Relaxed structures: I41/amd ZrSiO4(100) on P3121 BaZnO2(10-10)

1 cell of ZrSiO4(100) on 1 of BaZnO2(10-10), with [001] along [1-210]; the film is strained by +1.5% and −2.1% in the plane and +0.8% along its normal. The learned potential PET-MAD placed the film on the substrate, for up to three pairs of terminations. DFT then relaxed up to 6 Å on each side of the interface, with the rest of the substrate held and the rest of the film rigid, and the same atoms of each slab alone.

The interface (12 Ba, 72 O, 12 Si, 12 Zn and 12 Zr atoms), relaxed in r2SCAN+rVV10:
120
Lattice="5.8628 0 0 0 6.7012 0 0 0 53.76" pbc="T T F"
Ba 0.861 4.152 7.327
O 4.23 4.737 7.366
O 5.412 1.936 8.026
Zn 1.092 1.004 8.296
Zn 4.059 3.288 8.6
O 2.418 2.29 8.784
Ba 3.96 6.571 8.994
O 1.3 6.035 9.105
O 4.948 4.135 10.241
Zn 0.445 5.524 10.795
Ba 0.842 2.341 10.933
O 5.129 0.277 11.487
O 1.328 4.746 12.34
Ba 3.945 4.467 12.582
Zn 4.147 1.117 12.932
O 2.423 1.955 12.972
O 5.354 2.512 13.759
Zn 1.215 3.351 13.799
Ba 1.014 0 14.149
O 4.259 6.423 14.391
O 2.112 4.189 15.272
Ba 3.836 2.234 15.904
Zn 3.432 5.584 15.904
O 2.112 0.278 16.536
O 4.259 4.746 17.417
Ba 1.014 4.467 17.66
Zn 1.215 1.117 18.009
O 5.354 1.955 18.05
O 2.423 2.512 18.836
Zn 4.147 3.351 18.877
Ba 3.945 0 19.226
O 1.328 6.423 19.468
O 5.044 4.189 20.349
Ba 0.904 2.234 20.981
Zn 0.501 5.584 20.981
O 5.023 0.272 21.56
O 1.302 4.822 22.536
Ba 3.913 4.504 22.682
Zn 4.1 1.129 22.963
O 2.447 2.041 23.175
O 5.423 2.511 23.717
Zn 1.217 3.439 23.998
Ba 0.889 0.042 24.373
O 4.171 6.455 24.458
O 2.163 4.256 25.484
Ba 3.842 2.273 25.764
Zn 3.33 5.711 26.006
O 2.096 0.474 26.636
O 5.266 0.699 27.418
O 4.484 4.313 27.384
O 0.899 2.946 28.367
Zr 1.336 0.768 28.466
Si 5.674 4.166 28.513
O 3.237 2.039 28.593
O 0.929 5.342 28.593
Si 4.276 0.764 28.698
Zr 2.76 4.153 28.768
O 3.228 6.228 28.825
O 4.725 4.073 29.834
O 5.343 0.84 29.892
O 1.772 0.816 30.712
O 2.409 4.084 30.754
Si 2.84 0.781 31.928
Zr 5.788 0.786 31.942
O 3.888 6.24 31.932
O 3.897 2.014 31.961
O 0.315 2.906 31.995
Si 1.361 4.127 31.995
Zr 4.323 4.124 31.963
O 0.326 5.36 31.952
O 1.803 0.784 33.178
O 2.448 4.132 33.178
O 5.38 0.782 34.056
O 4.734 4.134 34.057
Zr 1.393 0.783 35.281
Si 4.322 0.782 35.281
O 3.268 2.01 35.282
O 0.984 2.905 35.281
Zr 2.859 4.133 35.281
Si 5.793 4.133 35.281
O 0.985 5.361 35.281
O 3.265 6.258 35.28
O 5.38 0.781 36.506
O 4.734 4.134 36.506
O 1.803 0.783 37.384
O 2.448 4.132 37.384
Si 2.862 0.783 38.609
Zr 5.791 0.783 38.609
O 3.916 2.01 38.609
O 0.334 2.907 38.608
Si 1.39 4.133 38.609
Zr 4.324 4.133 38.609
O 0.337 5.36 38.609
O 3.916 6.256 38.609
O 1.803 0.784 39.834
O 2.448 4.132 39.834
O 5.38 0.782 40.712
O 4.734 4.134 40.712
Zr 1.41 0.782 41.937
Si 4.325 0.781 41.932
O 3.28 2.015 41.928
O 0.972 2.899 41.927
Zr 2.843 4.133 41.937
Si 5.79 4.132 41.932
O 0.972 5.366 41.928
O 3.279 6.25 41.928
O 5.395 0.782 43.155
O 4.718 4.131 43.155
O 1.864 0.781 44.017
O 2.389 4.13 44.017
Zr 5.843 0.78 45.204
Zr 4.271 4.13 45.205
Si 2.823 0.78 45.369
O 3.94 1.982 45.384
O 0.311 2.929 45.384
Si 1.428 4.13 45.368
O 0.313 5.332 45.382
O 3.941 6.279 45.383
O 1.625 0.78 46.439
O 2.626 4.131 46.439

The strained slab of I41/amd ZrSiO4(100) alone (48 O, 12 Si and 12 Zr atoms), relaxed in r2SCAN+rVV10:
72
Lattice="5.8628 0 0 0 6.7012 0 0 0 32" pbc="T T F"
O 5.575 0.791 6.51
O 4.568 4.142 6.51
Si 4.373 0.791 7.579
O 3.254 1.99 7.566
O 1.026 2.943 7.566
Si 5.77 4.142 7.579
O 1.026 5.341 7.566
O 3.254 6.293 7.566
Zr 1.359 0.791 7.739
Zr 2.921 4.142 7.739
O 5.332 0.791 8.927
O 4.811 4.142 8.927
O 1.799 0.792 9.792
O 2.481 4.143 9.792
Si 2.873 0.792 11.013
Zr 5.789 0.792 11.008
O 3.919 2.026 11.013
O 0.362 2.909 11.014
Si 1.408 4.142 11.013
Zr 4.354 4.143 11.008
O 0.362 5.376 11.014
O 3.918 6.26 11.014
O 1.817 0.794 12.233
O 2.463 4.142 12.233
O 5.394 0.792 13.111
O 4.749 4.144 13.111
Zr 1.407 0.793 14.336
Si 4.336 0.792 14.336
O 3.282 2.02 14.336
O 0.999 2.915 14.336
Zr 2.874 4.143 14.336
Si 5.808 4.143 14.336
O 0.999 5.37 14.336
O 3.28 6.268 14.335
O 5.394 0.791 15.561
O 4.749 4.144 15.56
O 1.817 0.793 16.439
O 2.463 4.142 16.439
Si 2.876 0.793 17.664
Zr 5.805 0.793 17.664
O 3.931 2.02 17.664
O 0.348 2.917 17.663
Si 1.405 4.143 17.664
Zr 4.338 4.143 17.663
O 0.351 5.37 17.664
O 3.93 6.266 17.663
O 1.817 0.794 18.888
O 2.463 4.142 18.889
O 5.394 0.792 19.766
O 4.749 4.144 19.767
Zr 1.424 0.792 20.992
Si 4.339 0.791 20.987
O 3.294 2.025 20.982
O 0.987 2.909 20.982
Zr 2.857 4.143 20.992
Si 5.804 4.142 20.987
O 0.987 5.376 20.983
O 3.293 6.26 20.982
O 5.41 0.792 22.21
O 4.733 4.141 22.21
O 1.878 0.791 23.072
O 2.404 4.14 23.072
Zr 5.857 0.79 24.259
Zr 4.285 4.14 24.259
Si 2.838 0.79 24.424
O 3.954 1.992 24.439
O 0.325 2.939 24.439
Si 1.443 4.14 24.423
O 0.327 5.342 24.437
O 3.955 6.289 24.438
O 1.639 0.79 25.494
O 2.64 4.141 25.494

The interface (12 Ba, 72 O, 12 Si, 12 Zn and 12 Zr atoms), relaxed in r2SCAN+rVV10:
120
Lattice="5.8628 0 0 0 6.7012 0 0 0 53.76" pbc="T T F"
Ba 0.974 6.277 6.949
O 4.53 0.009 7.432
O 2.1 4.282 7.933
Zn 3.482 5.579 8.533
Ba 3.741 2.219 8.575
O 2.033 0.324 9.151
O 4.239 4.763 10.115
Ba 1.034 4.463 10.332
Zn 1.183 1.115 10.672
O 5.344 1.979 10.696
O 2.438 2.486 11.469
Zn 4.152 3.363 11.531
Ba 3.942 0.011 11.892
O 1.313 6.441 12.141
O 5.044 4.189 13.014
Ba 0.904 2.234 13.647
Zn 0.501 5.584 13.647
O 5.044 0.278 14.279
O 1.328 4.746 15.16
Ba 3.945 4.467 15.402
Zn 4.147 1.117 15.751
O 2.423 1.955 15.792
O 5.354 2.512 16.578
Zn 1.215 3.351 16.619
Ba 1.014 0 16.968
O 4.259 6.423 17.211
O 2.112 4.189 18.092
Ba 3.836 2.234 18.724
Zn 3.432 5.584 18.724
O 2.112 0.278 19.356
O 4.259 4.746 20.237
Ba 1.014 4.467 20.479
Zn 1.215 1.117 20.829
O 5.354 1.955 20.869
O 2.452 2.503 21.555
Zn 4.145 3.379 21.707
Ba 3.958 6.698 22.126
O 1.312 6.42 22.312
O 4.98 4.276 23.183
Ba 0.89 2.226 23.595
Zn 0.613 5.563 23.902
O 5.191 0.183 24.671
O 1.437 4.433 25.18
O 2.759 1.895 25.262
Ba 3.936 4.697 25.59
Zn 4.431 1.415 25.861
Zn 1.567 2.894 26.383
O 5.581 2.61 26.946
O 3.078 2.942 27.837
O 2.401 6.169 27.824
O 4.718 4.993 28.73
O 4.688 0.682 28.873
Zr 5.074 2.819 28.92
Si 3.593 6.173 28.916
Si 2.141 2.843 29.142
O 1.054 4.051 29.137
Zr 0.74 6.184 29.108
O 1.12 1.581 29.156
O 3.271 2.836 30.286
O 2.681 6.121 30.266
O 5.538 2.794 31.134
O 0.335 6.144 31.134
O 1.813 1.56 32.342
Si 0.758 2.793 32.338
O 1.812 4.028 32.349
O 4.107 0.672 32.376
Zr 3.707 2.795 32.364
O 4.108 4.917 32.383
Zr 2.243 6.142 32.366
Si 5.154 6.146 32.379
O 5.582 2.795 33.583
O 0.364 6.143 33.583
O 3.296 2.793 34.461
O 2.65 6.145 34.461
O 4.764 0.671 35.686
O 1.181 1.568 35.685
Si 2.237 2.794 35.686
Zr 5.171 2.794 35.686
O 1.184 4.021 35.686
O 4.763 4.916 35.686
Zr 0.776 6.144 35.686
Si 3.709 6.144 35.686
O 3.296 2.792 36.911
O 2.651 6.146 36.91
O 5.582 2.795 37.789
O 0.364 6.144 37.788
O 4.115 0.67 39.014
O 1.832 1.566 39.013
Si 0.778 2.794 39.014
Zr 3.707 2.794 39.013
O 1.832 4.021 39.014
O 4.112 4.919 39.013
Zr 2.24 6.145 39.013
Si 5.169 6.144 39.014
O 5.582 2.795 40.238
O 0.364 6.143 40.239
O 3.296 2.793 41.116
O 2.65 6.145 41.117
O 4.751 0.676 42.333
O 1.195 1.56 42.332
Si 2.241 2.792 42.337
Zr 5.188 2.794 42.342
O 1.196 4.026 42.332
O 4.751 4.91 42.332
Zr 0.759 6.144 42.342
Si 3.706 6.144 42.337
O 3.312 2.793 43.56
O 2.634 6.143 43.559
O 5.643 2.793 44.422
O 0.306 6.142 44.422
Zr 3.759 2.792 45.609
Zr 2.187 6.142 45.609
O 4.092 0.642 45.787
O 1.857 1.589 45.788
Si 0.74 2.791 45.774
O 1.856 3.994 45.788
O 4.09 4.94 45.789
Si 5.207 6.141 45.773
O 5.404 2.792 46.844
O 0.541 6.143 46.844

The interface (12 Ba, 72 O, 12 Si, 12 Zn and 12 Zr atoms), relaxed in r2SCAN+rVV10:
120
Lattice="5.8628 0 0 0 6.7012 0 0 0 56" pbc="T T F"
O 5.218 1.656 7.576
Zn 1.134 1.402 7.851
Zn 4.291 2.989 8.508
O 2.515 2.436 8.554
Ba 3.896 6.457 8.674
O 1.398 6.549 9.067
O 4.978 4.204 9.765
Zn 0.502 5.571 10.405
Ba 0.913 2.254 10.613
O 4.96 0.233 11.096
O 1.249 4.733 11.992
Ba 3.94 4.493 12.218
Zn 4.146 1.11 12.591
O 2.423 1.955 12.654
O 5.354 2.512 13.44
Zn 1.215 3.351 13.481
Ba 1.014 0 13.83
O 4.259 6.423 14.072
O 2.112 4.189 14.953
Ba 3.836 2.234 15.586
Zn 3.432 5.584 15.586
O 2.112 0.278 16.218
O 4.259 4.746 17.099
Ba 1.014 4.467 17.341
Zn 1.215 1.117 17.69
O 5.354 1.955 17.731
O 2.423 2.512 18.517
Zn 4.147 3.351 18.558
Ba 3.945 0 18.907
O 1.328 6.423 19.15
O 5.044 4.189 20.031
Ba 0.904 2.234 20.663
Zn 0.501 5.584 20.663
O 5.044 0.278 21.295
O 1.354 4.611 22.088
Ba 4.019 4.346 22.471
O 2.579 1.936 22.782
Zn 4.273 1.006 22.93
Zn 1.266 3.268 23.609
O 5.424 2.422 23.715
Ba 1.2 6.69 23.717
O 4.551 6.211 24.381
O 2.175 4.154 25.014
Zn 3.359 5.512 25.802
Ba 3.709 2.225 25.948
O 2.21 0.317 26.042
Ba 0.449 5.341 26.754
O 3.905 4.415 27.468
O 0.6 0.699 28.465
O 1.456 3.939 28.503
O 3.018 1.891 29.29
Zr 3.388 4.101 29.42
Si 1.862 0.741 29.502
O 2.955 6.219 29.538
O 5.206 2.824 29.714
O 5.315 5.298 29.708
Zr 4.848 0.708 29.817
Si 0.456 4.007 29.769
O 0.978 0.806 30.88
O 1.557 4.017 30.934
O 4.498 0.734 31.8
O 3.85 4.093 31.753
Zr 0.555 0.738 33.008
Si 3.451 0.73 33.044
O 2.414 1.959 33.037
O 0.113 2.846 32.99
Zr 2.018 4.081 32.987
Si 4.924 4.086 32.965
O 0.121 5.321 32.974
O 2.408 6.207 33.018
O 4.541 0.73 34.224
O 3.896 4.083 34.223
O 0.964 0.733 35.102
O 1.61 4.082 35.101
Si 2.023 0.732 36.326
Zr 4.952 0.732 36.326
O 3.078 1.959 36.326
O 5.358 2.857 36.326
Si 0.551 4.082 36.326
Zr 3.485 4.082 36.326
O 5.361 5.31 36.327
O 3.077 6.205 36.326
O 0.964 0.733 37.551
O 1.61 4.081 37.551
O 4.541 0.731 38.429
O 3.896 4.083 38.43
Zr 0.554 0.732 39.654
Si 3.483 0.732 39.654
O 2.429 1.959 39.655
O 0.146 2.854 39.654
Zr 2.021 4.082 39.654
Si 4.955 4.082 39.654
O 0.146 5.31 39.654
O 2.426 6.207 39.654
O 4.541 0.73 40.879
O 3.896 4.083 40.879
O 0.964 0.733 41.757
O 1.61 4.082 41.757
Si 2.02 0.731 42.978
Zr 4.936 0.732 42.982
O 3.065 1.965 42.973
O 5.371 2.848 42.973
Si 0.555 4.081 42.977
Zr 3.502 4.082 42.982
O 5.372 5.314 42.973
O 3.065 6.199 42.973
O 0.948 0.73 44.2
O 1.625 4.082 44.201
O 4.482 0.729 45.063
O 3.957 4.081 45.062
Zr 0.501 0.729 46.25
Zr 2.073 4.08 46.249
Si 3.521 0.729 46.414
O 2.406 1.931 46.427
O 0.171 2.878 46.429
Si 4.916 4.08 46.415
O 0.17 5.282 46.429
O 2.404 6.229 46.43
O 4.718 0.73 47.485
O 3.718 4.08 47.484
